Relaxed structures: Fm-3m Cu(100) on Fm-3m BaS(100)

13 cells of Cu(100) on 4 of BaS(100), with [05-1] along [011]; the film is strained by −0.7% and −0.7% in the plane and +1.0% along its normal. The learned potential PET-MAD placed the film on the substrate, for up to three pairs of terminations. DFT then relaxed up to 6 Å on each side of the interface, with the rest of the substrate held and the rest of the film rigid, and the same atoms of each slab alone.

The interface (Ba24Cu91S24), relaxed in r2SCAN+rVV10:
139
Lattice="9.034 0 0 0 9.034 0 0 0 43.2" pbc="T T F"
S 0.002 0.002 7.03
S 4.519 0.002 7.03
Ba 2.262 2.259 7.024
Ba 6.779 2.259 7.024
S 0.002 4.519 7.03
S 4.519 4.519 7.03
Ba 2.262 6.776 7.024
Ba 6.779 6.776 7.024
Ba 0.004 0.004 10.164
Ba 4.521 0.004 10.164
S 2.26 2.264 10.155
S 6.777 2.264 10.155
Ba 0.004 4.521 10.164
Ba 4.521 4.521 10.164
S 2.26 6.781 10.155
S 6.777 6.781 10.155
S 0 0 13.372
S 4.517 0 13.372
Ba 2.259 2.259 13.372
Ba 6.775 2.259 13.372
S 0 4.517 13.372
S 4.517 4.517 13.372
Ba 2.259 6.775 13.372
Ba 6.775 6.775 13.372
Ba 0 0 16.566
Ba 4.517 0 16.566
S 2.259 2.259 16.566
S 6.775 2.259 16.566
Ba 0 4.517 16.566
Ba 4.517 4.517 16.566
S 2.259 6.775 16.566
S 6.775 6.775 16.566
S 4.537 0.002 19.741
S 9.022 0.005 19.744
Ba 2.266 2.261 19.748
S 4.535 4.519 19.717
S 9.024 4.518 19.72
Ba 2.26 6.778 19.743
Ba 6.781 2.264 19.778
Ba 6.778 6.776 19.779
Ba 4.503 4.543 22.849
Ba 4.501 0.015 22.89
S 2.309 2.288 22.905
Ba 0.038 4.503 22.855
S 2.235 6.754 22.883
Ba 0.029 9.023 22.895
S 6.742 6.753 23.143
S 6.822 2.307 23.156
Cu 2.629 2.76 25.299
Cu 2.044 6.33 25.28
Cu 8.259 2.108 25.514
Cu 6.182 3.446 25.475
Cu 7.548 5.637 25.504
Cu 5.472 6.97 25.467
Cu 6.86 0.026 25.657
Cu 1.308 0.697 25.683
Cu 4.762 1.418 25.694
Cu 0.619 4.23 25.707
Cu 4.066 4.859 25.705
Cu 8.961 7.671 25.707
Cu 3.387 8.384 25.699
Cu 0.949 2.468 27.338
Cu 4.423 3.147 27.338
Cu 7.876 3.859 27.312
Cu 2.344 4.544 27.325
Cu 5.843 5.225 27.307
Cu 0.268 5.941 27.345
Cu 3.746 6.617 27.33
Cu 8.587 0.396 27.373
Cu 3.026 1.105 27.38
Cu 6.524 1.781 27.384
Cu 7.194 7.306 27.381
Cu 1.667 7.985 27.384
Cu 5.14 8.69 27.369
Cu 2.687 2.823 29.141
Cu 6.162 3.511 29.146
Cu 0.603 4.199 29.138
Cu 4.088 4.888 29.136
Cu 7.561 5.577 29.146
Cu 2.007 6.265 29.14
Cu 5.467 6.957 29.148
Cu 3.392 8.363 29.15
Cu 6.862 0.026 29.164
Cu 1.301 0.724 29.151
Cu 4.775 1.419 29.153
Cu 8.256 2.129 29.15
Cu 8.949 7.669 29.154
Cu 8.6 0.374 30.948
Cu 3.041 1.069 30.948
Cu 6.515 1.764 30.948
Cu 0.956 2.459 30.948
Cu 4.43 3.154 30.948
Cu 7.905 3.849 30.948
Cu 2.346 4.544 30.948
Cu 5.82 5.239 30.948
Cu 0.261 5.934 30.948
Cu 3.735 6.628 30.948
Cu 7.21 7.323 30.948
Cu 1.651 8.018 30.948
Cu 5.125 8.713 30.948
Cu 6.862 0.028 32.72
Cu 1.303 0.722 32.72
Cu 4.777 1.417 32.72
Cu 8.252 2.112 32.72
Cu 2.693 2.807 32.72
Cu 6.167 3.502 32.72
Cu 0.608 4.197 32.72
Cu 4.083 4.892 32.72
Cu 7.557 5.587 32.72
Cu 1.998 6.282 32.72
Cu 5.472 6.977 32.72
Cu 8.947 7.672 32.72
Cu 3.388 8.367 32.72
Cu 8.597 0.373 34.513
Cu 3.038 1.068 34.513
Cu 6.513 1.763 34.513
Cu 0.953 2.457 34.513
Cu 4.428 3.152 34.513
Cu 7.902 3.847 34.513
Cu 2.343 4.542 34.513
Cu 5.818 5.237 34.513
Cu 0.258 5.932 34.513
Cu 3.733 6.627 34.513
Cu 7.207 7.322 34.513
Cu 1.648 8.017 34.513
Cu 5.123 8.712 34.513
Cu 6.86 0.024 36.248
Cu 1.301 0.719 36.248
Cu 4.775 1.414 36.248
Cu 8.25 2.109 36.248
Cu 2.691 2.804 36.248
Cu 6.165 3.499 36.248
Cu 0.606 4.194 36.248
Cu 4.08 4.889 36.248
Cu 7.555 5.584 36.248
Cu 1.996 6.279 36.248
Cu 5.47 6.974 36.248
Cu 8.945 7.668 36.248
Cu 3.386 8.364 36.248

The strained slab of Fm-3m Cu(100) alone (Cu91), relaxed in r2SCAN+rVV10:
91
Lattice="9.034 0 0 0 9.034 0 0 0 24" pbc="T T F"
Cu 6.871 0.03 6.676
Cu 1.311 0.724 6.676
Cu 4.787 1.42 6.675
Cu 8.261 2.115 6.675
Cu 2.701 2.809 6.675
Cu 6.176 3.505 6.675
Cu 0.617 4.201 6.675
Cu 4.091 4.894 6.675
Cu 7.565 5.59 6.675
Cu 2.007 6.286 6.675
Cu 5.48 6.98 6.675
Cu 8.955 7.674 6.676
Cu 3.396 8.371 6.676
Cu 8.608 0.378 8.42
Cu 3.049 1.073 8.42
Cu 6.524 1.768 8.419
Cu 0.964 2.463 8.419
Cu 4.439 3.158 8.419
Cu 7.913 3.853 8.419
Cu 2.354 4.548 8.418
Cu 5.828 5.242 8.419
Cu 0.269 5.938 8.419
Cu 3.744 6.632 8.419
Cu 7.218 7.327 8.419
Cu 1.659 8.022 8.42
Cu 5.134 8.718 8.42
Cu 6.871 0.031 10.21
Cu 1.312 0.726 10.21
Cu 4.787 1.421 10.209
Cu 8.261 2.116 10.209
Cu 2.702 2.811 10.209
Cu 6.176 3.506 10.209
Cu 0.617 4.2 10.209
Cu 4.092 4.895 10.209
Cu 7.566 5.59 10.209
Cu 2.007 6.285 10.209
Cu 5.481 6.98 10.209
Cu 8.956 7.675 10.209
Cu 3.397 8.37 10.21
Cu 8.609 0.378 12.002
Cu 3.05 1.073 12.002
Cu 6.524 1.768 12.002
Cu 0.965 2.463 12.002
Cu 4.44 3.158 12.002
Cu 7.914 3.853 12.002
Cu 2.355 4.548 12.002
Cu 5.829 5.243 12.002
Cu 0.27 5.938 12.002
Cu 3.745 6.633 12.002
Cu 7.219 7.328 12.002
Cu 1.66 8.023 12.002
Cu 5.135 8.717 12.002
Cu 6.872 0.032 13.774
Cu 1.312 0.727 13.774
Cu 4.787 1.421 13.774
Cu 8.261 2.116 13.774
Cu 2.702 2.811 13.774
Cu 6.177 3.506 13.774
Cu 0.617 4.201 13.774
Cu 4.092 4.896 13.774
Cu 7.566 5.591 13.774
Cu 2.007 6.286 13.774
Cu 5.482 6.981 13.774
Cu 8.956 7.676 13.774
Cu 3.397 8.371 13.774
Cu 8.607 0.377 15.567
Cu 3.047 1.072 15.567
Cu 6.522 1.767 15.567
Cu 0.963 2.462 15.567
Cu 4.437 3.157 15.567
Cu 7.912 3.852 15.567
Cu 2.352 4.546 15.567
Cu 5.827 5.241 15.567
Cu 0.268 5.936 15.567
Cu 3.742 6.631 15.567
Cu 7.217 7.326 15.567
Cu 1.657 8.021 15.567
Cu 5.132 8.716 15.567
Cu 6.87 0.029 17.302
Cu 1.31 0.724 17.302
Cu 4.785 1.418 17.302
Cu 8.259 2.113 17.302
Cu 2.7 2.808 17.302
Cu 6.175 3.503 17.302
Cu 0.615 4.198 17.302
Cu 4.09 4.893 17.302
Cu 7.564 5.588 17.302
Cu 2.005 6.283 17.302
Cu 5.48 6.978 17.302
Cu 8.954 7.673 17.302
Cu 3.395 8.368 17.302
